Relaxed crystal structures

NaCaGaH6 (F-43m), relaxed in r2SCAN:
{"group": "F-43m", "cell": {"a": 7.12}, "sites": [["Ga", "4a", 0, 0, 0], ["Na", "4c", 0.25, 0.25, 0.25], ["Ca", "4d", 0.75, 0.75, 0.75], ["H", "24f", 0.2446, 0, 0]]}

NaCaGaH6 (Pc), no spin, relaxed in r2SCAN:
{"group": "Pn", "cell": {"a": 4.937, "b": 5.911, "c": 7.009, "beta": 93.78}, "sites": [["Ga", "2a", 0, 0.2692, 0], ["Na", "2a", 0.9678, 0.6625, 0.2453], ["Ca", "2a", 0.0425, 0.8531, 0.7619], ["H", "2a", 0.1097, 0.2879, 0.238], ["H", "2a", 0.9039, 0.211, 0.7667], ["H", "2a", 0.7002, 0.39, 0.0507], ["H", "2a", 0.2968, 0.1044, 0.9628], ["H", "2a", 0.1388, 0.5286, 0.9432], ["H", "2a", 0.8496, 0.9805, 0.0575]]}

BaCuGaH6 (P3m1), relaxed in r2SCAN:
{"group": "P3m1", "cell": {"a": 5.404, "c": 4.624}, "sites": [["Ga", "1a", 0, 0, 0], ["Ba", "1b", "1/3", "2/3", 0.4069], ["Cu", "1c", "2/3", "1/3", 0.3021], ["H", "3d", 0.3232, 1.1616, 0.3167], ["H", "3d", 1.1625, 0.325, 0.8838]]}

NaBaGaH6 (P3m1), no spin, relaxed in r2SCAN:
{"group": "P3m1", "cell": {"a": 5.308, "c": 4.475}, "sites": [["Ga", "1a", 0, 0, 0], ["Ba", "1b", "1/3", "2/3", 0.3009], ["Na", "1c", "2/3", "1/3", -0.1765], ["H", "3d", 0.314, 1.157, 0.2331], ["H", "3d", 1.1621, 0.3242, 0.7979]]}

NaMgGaH6 (P-31c), relaxed in r2SCAN:
{"group": "P-31c", "cell": {"a": 4.863, "c": 9.693}, "sites": [["Na", "2b", 0, 0, 0], ["Mg", "2c", "1/3", "2/3", 0.25], ["Ga", "2d", "2/3", "1/3", 0.25], ["H", "12i", 0.378, 0.0274, 0.1465]]}

NaGaH4 (Cmcm), relaxed in r2SCAN:
{"group": "Cmcm", "cell": {"a": 3.773, "b": 13.244, "c": 5.384}, "sites": [["Na", "4c", 0, 0.1303, 0.25], ["Ga", "4c", 0, 0.3899, 0.25], ["H", "4c", 0, 0.5087, 0.25], ["H", "4c", 0, 0.8922, 0.25], ["H", "8f", 0, 0.325, 0.0016]]}

NaAlH4 (Cmc21), no spin, relaxed in r2SCAN:
{"group": "Cmc2_1", "cell": {"a": 3.505, "b": 13.792, "c": 5.067}, "sites": [["Na", "4a", 0, 0.3282, 0.46], ["Al", "4a", 0, 0.915, -0.0077], ["H", "4a", 0, 0.8158, 0.186], ["H", "4a", 0, 0.8483, 0.7193], ["H", "4a", 0, 0.9779, 0.3122], ["H", "4a", 0, 0.4238, 0.0124]]}
